Relaxed structures: Fm-3m Ag(110) on R-3m RbErS2(10-14)

9 cells of Ag(110) on 3 of RbErS2(10-14), with [1-1-4] along [20-2-1]; the film is strained by +2.8% and −2.0% in the plane and −0.4% along its normal. The learned potential PET-MAD placed the film on the substrate, for up to three pairs of terminations. DFT then relaxed up to 6 Å on each side of the interface, with the rest of the substrate held and the rest of the film rigid, and the same atoms of each slab alone.

The interface (Ag72Er21Rb21S42), relaxed in r2SCAN+rVV10:
156
Lattice="0 8.9001 0 -11.9978 0 0 0 0 44.8" pbc="T T F"
Rb -11.992 6.866 7.047
Rb -7.993 6.866 7.047
Rb -3.993 6.866 7.047
S -9.996 0.622 7.096
S -5.997 0.622 7.096
S -1.998 0.622 7.096
Er -7.999 2.354 7.539
Er -3.999 2.354 7.539
Er 0 2.354 7.539
S -9.997 4.267 7.526
S -5.998 4.267 7.526
S -1.999 4.267 7.526
S -7.998 2.446 10.185
S -3.999 2.446 10.185
S 0.001 2.446 10.185
Er -9.999 4.362 10.29
Er -6 4.362 10.29
Er -2 4.362 10.29
Rb -9.996 8.732 10.279
Rb -5.997 8.732 10.279
Rb -1.997 8.732 10.279
S -7.999 6.201 10.5
S -3.999 6.201 10.5
S 0 6.201 10.5
S -9.998 4.314 13.077
S -5.999 4.314 13.077
S -2 4.314 13.077
Rb -7.999 1.712 13.306
Rb -3.999 1.712 13.306
Rb 0 1.712 13.306
Er -7.999 6.162 13.306
Er -3.999 6.162 13.306
Er 0 6.162 13.306
S -9.998 8.009 13.535
S -5.999 8.009 13.535
S -2 8.009 13.535
S -7.999 6.111 16.038
S -3.999 6.111 16.038
S 0 6.111 16.038
Rb -9.998 3.509 16.267
Rb -5.999 3.509 16.267
Rb -2 3.509 16.267
Er -9.998 7.959 16.267
Er -5.999 7.959 16.267
Er -2 7.959 16.267
S -7.999 0.907 16.496
S -3.999 0.907 16.496
S 0 0.907 16.496
S -9.998 7.908 18.998
S -5.999 7.908 18.998
S -2 7.908 18.998
Er -7.999 0.856 19.227
Er -3.999 0.856 19.227
Er 0 0.856 19.227
Rb -7.999 5.306 19.227
Rb -3.999 5.306 19.227
Rb 0 5.306 19.227
S -9.998 2.704 19.456
S -5.999 2.704 19.456
S -2 2.704 19.456
S -8.005 0.811 21.961
S -3.993 0.826 21.953
S -0.005 0.817 21.98
Er -10.007 2.64 22.198
Er -6.002 2.651 22.182
Er -1.992 2.663 22.192
Rb -10.012 7.132 22.242
Rb -6 7.125 22.217
Rb -1.988 7.134 22.212
S -11.989 4.515 22.443
S -8.023 4.511 22.407
S -3.993 4.52 22.375
S -5.997 2.629 24.868
S -1.996 2.684 24.939
S -10.009 2.615 24.959
Er -4.015 4.528 25.04
Rb -3.98 0.136 25.121
Er -7.98 4.406 25.065
Er -0.022 4.506 25.125
Rb -8.015 8.856 25.163
Rb -0.021 0.114 25.287
S -6.025 6.23 25.399
S -2.003 6.342 25.411
S -10.003 6.251 25.466
Ag -10.139 1.986 27.695
Ag -6.125 4.938 27.727
Ag -0.878 2.852 27.769
Ag -8.849 5.861 27.804
Ag -11.496 6.739 27.817
Ag -2.199 7.636 27.783
Ag -3.5 3.823 27.947
Ag -7.489 0.98 28.032
Ag -4.91 8.745 28.055
Ag -0.173 0.371 29.048
Ag -2.825 1.295 29.134
Ag -8.145 3.465 29.103
Ag -10.864 4.307 29.139
Ag -9.539 8.361 29.13
Ag -5.485 2.422 29.208
Ag -1.482 5.282 29.209
Ag -6.91 7.307 29.25
Ag -4.178 6.286 29.25
Ag -10.16 1.885 30.578
Ag -0.847 2.807 30.629
Ag -6.182 4.842 30.641
Ag -8.885 5.828 30.632
Ag -11.503 6.83 30.622
Ag -2.159 7.8 30.619
Ag -7.507 0.908 30.747
Ag -3.482 3.825 30.721
Ag -4.849 8.791 30.758
Ag -0.162 0.39 32.059
Ag -2.829 1.364 32.084
Ag -5.507 2.387 32.097
Ag -8.189 3.369 32.072
Ag -10.851 4.331 32.072
Ag -1.494 5.338 32.092
Ag -4.169 6.314 32.105
Ag -6.858 7.284 32.112
Ag -9.517 8.298 32.081
Ag -7.508 0.881 33.54
Ag -10.174 1.87 33.54
Ag -0.843 2.858 33.54
Ag -3.509 3.847 33.54
Ag -6.175 4.836 33.54
Ag -8.841 5.825 33.54
Ag -11.507 6.814 33.54
Ag -2.176 7.803 33.54
Ag -4.842 8.792 33.54
Ag -0.175 0.385 34.952
Ag -2.841 1.373 34.952
Ag -5.508 2.362 34.952
Ag -8.174 3.351 34.952
Ag -10.84 4.34 34.952
Ag -1.508 5.329 34.952
Ag -4.174 6.318 34.952
Ag -6.841 7.307 34.952
Ag -9.507 8.296 34.952
Ag -7.508 0.878 36.451
Ag -10.174 1.867 36.451
Ag -0.843 2.856 36.451
Ag -3.509 3.845 36.451
Ag -6.175 4.834 36.451
Ag -8.841 5.822 36.451
Ag -11.508 6.811 36.451
Ag -2.176 7.8 36.451
Ag -4.842 8.789 36.451
Ag -0.179 0.383 37.754
Ag -2.845 1.372 37.754
Ag -5.511 2.361 37.754
Ag -8.177 3.35 37.754
Ag -10.843 4.339 37.754
Ag -1.512 5.327 37.754
Ag -4.178 6.316 37.754
Ag -6.844 7.305 37.754
Ag -9.51 8.294 37.754

The strained slab of Fm-3m Ag(110) alone (Ag72), relaxed in r2SCAN+rVV10:
72
Lattice="0 8.9001 0 -11.9978 0 0 0 0 23.04" pbc="T T F"
Ag -7.51 0.883 6.586
Ag -10.177 1.869 6.587
Ag -0.844 2.857 6.589
Ag -3.512 3.843 6.587
Ag -6.178 4.831 6.584
Ag -8.843 5.825 6.584
Ag -11.51 6.813 6.586
Ag -2.177 7.807 6.586
Ag -4.843 8.801 6.586
Ag -0.174 0.385 7.893
Ag -2.841 1.375 7.895
Ag -5.509 2.365 7.895
Ag -8.176 3.353 7.891
Ag -10.84 4.342 7.888
Ag -1.51 5.331 7.886
Ag -4.178 6.319 7.886
Ag -6.837 7.307 7.883
Ag -9.506 8.296 7.887
Ag -7.509 0.879 9.392
Ag -10.175 1.87 9.394
Ag -0.842 2.86 9.393
Ag -3.508 3.849 9.392
Ag -6.176 4.839 9.392
Ag -8.841 5.829 9.392
Ag -11.508 6.814 9.392
Ag -2.177 7.801 9.392
Ag -4.842 8.791 9.393
Ag -0.18 0.388 10.799
Ag -2.846 1.379 10.799
Ag -5.511 2.365 10.798
Ag -8.175 3.356 10.797
Ag -10.84 4.345 10.798
Ag -1.511 5.333 10.798
Ag -4.177 6.32 10.799
Ag -6.843 7.312 10.797
Ag -9.511 8.3 10.799
Ag -7.51 0.884 12.242
Ag -10.176 1.873 12.242
Ag -0.845 2.862 12.242
Ag -3.511 3.85 12.242
Ag -6.177 4.839 12.242
Ag -8.843 5.828 12.242
Ag -11.51 6.817 12.242
Ag -2.178 7.806 12.242
Ag -4.844 8.795 12.242
Ag -0.177 0.388 13.653
Ag -2.844 1.377 13.653
Ag -5.51 2.366 13.653
Ag -8.176 3.354 13.653
Ag -10.842 4.343 13.653
Ag -1.511 5.332 13.653
Ag -4.177 6.321 13.653
Ag -6.843 7.31 13.653
Ag -9.509 8.299 13.653
Ag -7.511 0.881 15.152
Ag -10.177 1.87 15.152
Ag -0.845 2.859 15.152
Ag -3.511 3.848 15.152
Ag -6.177 4.837 15.152
Ag -8.844 5.826 15.152
Ag -11.51 6.814 15.152
Ag -2.178 7.803 15.152
Ag -4.844 8.792 15.152
Ag -0.181 0.386 16.456
Ag -2.847 1.375 16.456
Ag -5.513 2.364 16.456
Ag -8.179 3.353 16.456
Ag -10.846 4.342 16.456
Ag -1.514 5.331 16.456
Ag -4.18 6.319 16.456
Ag -6.846 7.308 16.456
Ag -9.513 8.297 16.456
